Relaxed crystal structures

Ba2CaO3 (P-3m1), relaxed in r2SCAN:
{"group": "P-3m1", "cell": {"a": 3.728, "c": 9.281}, "sites": [["Ba", "2d", "1/3", "2/3", 0.3205], ["Ca", "1a", 0, 0, 0], ["O", "1b", 0, 0, 0.5], ["O", "2d", "1/3", "2/3", 0.8585]]}
